Relaxed structures: Pmmn CuTe(001) on F-43m GaP(100)

7 cells of CuTe(001) on 6 of GaP(100), with [2-10] along [01-1]; the film is strained by +2.1% and −2.7% in the plane and +0.2% along its normal. The learned potential PET-MAD placed the film on the substrate, for up to three pairs of terminations. DFT then relaxed up to 6 Å on each side of the interface, with the rest of the substrate held and the rest of the film rigid, and the same atoms of each slab alone.

The interface (28 Cu, 42 Ga, 42 P and 28 Te atoms), relaxed in r2SCAN+rVV10:
140
Lattice="0 7.6854 0 -11.5282 -3.8427 0 0 0 44.8" pbc="T T F"
Ga -9.606 -1.92 7.024
Ga -5.764 1.923 7.024
Ga -1.921 5.766 7.024
P -5.759 -0.251 7.154
P -9.603 0.254 7.154
P -1.918 0.254 7.154
P -9.601 3.591 7.154
P -1.916 3.591 7.154
P -5.761 4.096 7.154
Ga -11.525 -0.002 8.602
Ga -7.68 -0.001 8.601
Ga -3.84 -0.002 8.602
Ga -11.523 3.842 8.601
Ga -7.683 3.841 8.602
Ga -3.838 3.842 8.601
P -11.521 -1.923 9.986
P -7.687 -1.923 9.985
P -7.679 1.92 9.986
P -3.845 1.92 9.985
P -3.836 5.762 9.986
P -0.002 5.763 9.985
Ga -9.602 -1.922 11.341
Ga -5.763 -1.921 11.333
Ga -9.605 1.922 11.333
Ga -5.759 1.921 11.341
Ga -1.92 1.922 11.333
Ga -1.917 5.763 11.341
P -9.607 0 12.694
P -5.764 0 12.694
P -1.921 0 12.694
P -9.607 3.843 12.694
P -5.764 3.843 12.694
P -1.921 3.843 12.694
Ga -7.685 0 14.053
Ga -3.843 0 14.053
Ga 0 0 14.053
Ga -7.685 3.843 14.053
Ga -3.843 3.843 14.053
Ga 0 3.843 14.053
P -7.685 -1.921 15.411
P -7.685 1.921 15.411
P -3.843 1.921 15.411
P 0 1.921 15.411
P -3.843 5.764 15.411
P 0 5.764 15.411
Ga -9.607 -1.921 16.77
Ga -5.764 -1.921 16.77
Ga -9.607 1.921 16.77
Ga -5.764 1.921 16.77
Ga -1.921 1.921 16.77
Ga -1.921 5.764 16.77
P -9.607 0 18.129
P -5.764 0 18.129
P -1.921 0 18.129
P -9.607 3.843 18.129
P -5.764 3.843 18.129
P -1.921 3.843 18.129
Ga -11.526 -0.004 19.485
Ga -7.686 0.013 19.493
Ga -3.842 -0.001 19.492
Ga -7.688 3.848 19.484
Ga -3.842 3.84 19.484
Ga 0 7.676 19.495
P -11.518 -1.922 20.843
P -7.695 -1.917 20.839
P -3.84 1.925 20.847
P -3.841 5.755 20.844
P -11.52 1.906 20.854
P -7.693 1.939 20.852
Ga -9.605 -1.913 22.233
Ga -5.775 -1.924 22.204
Ga -9.606 1.927 22.249
Ga -1.907 1.92 22.214
Ga -5.768 1.966 22.217
Ga -1.916 5.711 22.221
P -6.017 0.02 23.618
P -1.668 -0.03 23.626
P -9.335 0.003 23.679
P -2.153 3.807 23.691
P -9.871 3.856 23.679
P -5.528 3.873 23.68
Ga -3.843 -0.009 23.854
Ga -7.7 3.911 24.045
Ga -11.506 -0.053 24.06
Te -9.545 2.035 27.125
Te -4.561 2.593 27.143
Te -3.017 5.351 27.143
Te -11.238 -0.723 27.215
Te -6.277 -0.17 27.172
Te -1.301 0.43 27.158
Te -7.868 4.825 27.197
Cu -9.55 -1.801 28.84
Cu -4.55 -1.178 28.844
Cu -7.884 0.991 28.82
Cu -3.022 1.438 28.838
Cu -11.217 3.096 28.795
Cu -6.288 3.587 28.793
Cu -1.288 4.373 28.799
Cu -8.784 3.323 29.348
Cu -3.788 3.965 29.307
Cu -7.013 -1.384 29.399
Cu -10.317 0.778 29.364
Cu -5.463 1.165 29.388
Cu -0.564 1.619 29.397
Cu -2.102 6.8 29.388
Te -10.323 -3.142 31.01
Te -8.777 -0.456 31.015
Te -7.054 2.365 31.027
Te -2.125 2.915 30.976
Te -5.441 5.029 30.979
Te -0.522 5.583 31.03
Te -3.788 0.13 31.059
Te -11.193 -0.692 34.292
Te -6.252 -0.143 34.292
Te -1.312 0.406 34.292
Te -9.546 2.053 34.292
Te -4.606 2.602 34.292
Te -7.899 4.798 34.292
Te -2.959 5.347 34.292
Cu -9.537 -1.781 35.952
Cu -4.596 -1.232 35.952
Cu -7.89 0.964 35.952
Cu -2.949 1.513 35.952
Cu -11.184 3.16 35.952
Cu -6.243 3.709 35.952
Cu -1.302 4.258 35.952
Cu -7.071 -1.513 36.468
Cu -10.365 0.682 36.468
Cu -5.424 1.231 36.468
Cu -0.483 1.78 36.468
Cu -8.718 3.427 36.468
Cu -3.777 3.976 36.468
Cu -2.13 6.721 36.468
Te -10.373 -3.165 38.136
Te -8.726 -0.421 38.136
Te -3.786 0.128 38.136
Te -7.079 2.324 38.136
Te -2.139 2.873 38.136
Te -5.432 5.069 38.136
Te -0.492 5.618 38.136

The strained slab of Pmmn CuTe(001) alone (28 Cu and 28 Te atoms), relaxed in r2SCAN+rVV10:
56
Lattice="0 7.6854 0 -11.5282 -3.8427 0 0 0 24" pbc="T T F"
Te -11.188 -0.708 6.546
Te -6.248 -0.159 6.546
Te -1.307 0.39 6.546
Te -9.541 2.037 6.546
Te -4.601 2.586 6.546
Te -7.894 4.781 6.546
Te -2.954 5.33 6.546
Cu -9.54 -1.805 8.209
Cu -4.599 -1.256 8.209
Cu -7.893 0.94 8.209
Cu -2.953 1.489 8.209
Cu -11.187 3.136 8.209
Cu -6.246 3.685 8.209
Cu -1.306 4.234 8.209
Cu -7.07 -1.531 8.725
Cu -10.364 0.665 8.725
Cu -5.423 1.214 8.725
Cu -0.482 1.763 8.725
Cu -8.717 3.41 8.725
Cu -3.776 3.959 8.725
Cu -2.129 6.704 8.725
Te -10.365 -3.178 10.38
Te -8.718 -0.433 10.38
Te -3.777 0.116 10.38
Te -7.071 2.311 10.38
Te -2.13 2.86 10.38
Te -5.424 5.056 10.38
Te -0.483 5.605 10.38
Te -11.185 -0.697 13.539
Te -6.245 -0.148 13.539
Te -1.304 0.401 13.539
Te -9.538 2.048 13.539
Te -4.598 2.597 13.539
Te -7.892 4.792 13.539
Te -2.951 5.341 13.539
Cu -9.529 -1.786 15.199
Cu -4.588 -1.237 15.199
Cu -7.882 0.959 15.199
Cu -2.941 1.508 15.199
Cu -11.176 3.155 15.199
Cu -6.235 3.704 15.199
Cu -1.294 4.253 15.199
Cu -7.063 -1.519 15.715
Cu -10.357 0.677 15.715
Cu -5.416 1.226 15.715
Cu -0.476 1.775 15.715
Cu -8.71 3.422 15.715
Cu -3.769 3.971 15.715
Cu -2.123 6.716 15.715
Te -10.365 -3.171 17.383
Te -8.718 -0.426 17.383
Te -3.778 0.123 17.383
Te -7.072 2.319 17.383
Te -2.131 2.868 17.383
Te -5.425 5.064 17.383
Te -0.484 5.613 17.383

The interface (28 Cu, 42 Ga, 42 P and 28 Te atoms), relaxed in r2SCAN+rVV10:
140
Lattice="0 7.6854 0 -11.5282 -3.8427 0 0 0 48" pbc="T T F"
P -5.761 -0.011 7.373
P -9.604 3.831 7.373
P -1.919 3.831 7.373
Ga -7.219 -0.002 9.066
Ga -4.31 -0.001 9.07
Ga -11.062 3.841 9.066
Ga -8.153 3.842 9.07
Ga -3.376 3.841 9.066
Ga -0.467 3.842 9.07
P -11.526 -1.923 10.348
P -7.686 -1.921 10.348
P -7.683 1.92 10.348
P -3.843 1.922 10.348
P -3.841 5.763 10.348
P 0 5.765 10.348
Ga -9.606 -1.896 11.728
Ga -9.606 1.894 11.726
Ga -5.763 1.947 11.728
Ga -1.92 1.894 11.726
Ga -5.763 5.737 11.726
Ga -1.92 5.79 11.728
P -9.608 -0.001 13.097
P -5.765 -0.001 13.07
P -1.922 -0.001 13.097
P -9.608 3.842 13.07
P -5.765 3.842 13.097
P -1.922 3.842 13.07
Ga -7.685 0 14.436
Ga -3.843 0 14.436
Ga 0 0 14.436
Ga -7.685 3.843 14.436
Ga -3.843 3.843 14.436
Ga 0 3.843 14.436
P -7.685 -1.921 15.795
P -7.685 1.921 15.795
P -3.843 1.921 15.795
P 0 1.921 15.795
P -3.843 5.764 15.795
P 0 5.764 15.795
Ga -9.607 -1.921 17.154
Ga -5.764 -1.921 17.154
Ga -9.607 1.921 17.154
Ga -5.764 1.921 17.154
Ga -1.921 1.921 17.154
Ga -1.921 5.764 17.154
P -9.607 0 18.512
P -5.764 0 18.512
P -1.921 0 18.512
P -9.607 3.843 18.512
P -5.764 3.843 18.512
P -1.921 3.843 18.512
Ga -7.685 0 19.871
Ga -3.843 0 19.871
Ga 0 0 19.871
Ga -7.685 3.843 19.871
Ga -3.843 3.843 19.871
Ga 0 3.843 19.871
P -7.682 -1.923 21.228
P -11.52 1.92 21.222
P -7.689 1.921 21.213
P -3.836 1.923 21.215
P -0.009 1.922 21.249
P -3.839 5.762 21.266
Ga -5.756 1.927 22.546
Ga -9.591 -1.926 22.595
Ga -5.791 -1.927 22.622
Ga -9.608 1.912 22.579
Ga -1.95 1.929 22.611
Ga -1.88 5.761 22.611
P -5.761 0.043 23.942
P -9.586 3.825 23.943
P -9.589 0.001 23.953
P -1.902 0.005 24.002
P -5.766 3.799 23.967
P -1.907 3.845 24.023
Ga -11.473 -3.395 25.245
Ga -3.859 -0.448 25.219
Ga -7.672 0.466 25.247
Ga -3.865 4.326 25.242
Ga -11.474 -0.481 25.259
Ga -7.688 3.355 25.26
P -4.413 5.797 26.826
P -10.962 -1.949 26.862
P -7.972 1.902 26.927
Te -7.689 -1.575 29.775
Te -11.022 0.657 29.812
Te -6.005 1.165 29.812
Te -9.384 3.406 29.82
Te -1.165 1.731 29.873
Te -4.389 3.87 29.863
Te -2.732 6.691 29.864
Cu -9.341 -0.458 31.428
Cu -7.709 2.266 31.427
Cu -11.004 -3.187 31.506
Cu -4.409 0.051 31.529
Cu -6.042 5.031 31.463
Cu -1.115 5.562 31.534
Cu -2.761 2.839 31.582
Cu -6.879 -0.205 31.985
Cu -10.17 2.003 31.995
Cu -5.252 2.508 32.027
Cu -0.276 3.126 32.026
Cu -8.518 4.777 31.978
Cu -3.577 5.303 32.04
Cu -1.942 0.347 32.073
Te -8.516 0.904 33.641
Te -6.901 3.644 33.644
Te -10.15 -1.817 33.666
Te -5.256 -1.317 33.683
Te -3.604 1.442 33.713
Te -1.93 4.205 33.712
Te -0.254 6.958 33.691
Te -7.699 -1.565 36.954
Te -10.993 0.63 36.954
Te -6.052 1.179 36.954
Te -1.112 1.728 36.954
Te -9.346 3.375 36.954
Te -4.405 3.924 36.954
Te -2.758 6.669 36.954
Cu -10.983 -3.203 38.614
Cu -9.336 -0.458 38.614
Cu -4.396 0.091 38.614
Cu -7.69 2.287 38.614
Cu -2.749 2.836 38.614
Cu -6.043 5.031 38.614
Cu -1.102 5.58 38.614
Cu -6.871 -0.191 39.13
Cu -1.93 0.358 39.13
Cu -10.164 2.005 39.13
Cu -5.224 2.554 39.13
Cu -0.283 3.103 39.13
Cu -8.518 4.75 39.13
Cu -3.577 5.299 39.13
Te -10.173 -1.843 40.798
Te -5.232 -1.294 40.798
Te -8.526 0.902 40.798
Te -3.585 1.451 40.798
Te -6.879 3.647 40.798
Te -1.938 4.196 40.798
Te -0.292 6.94 40.798
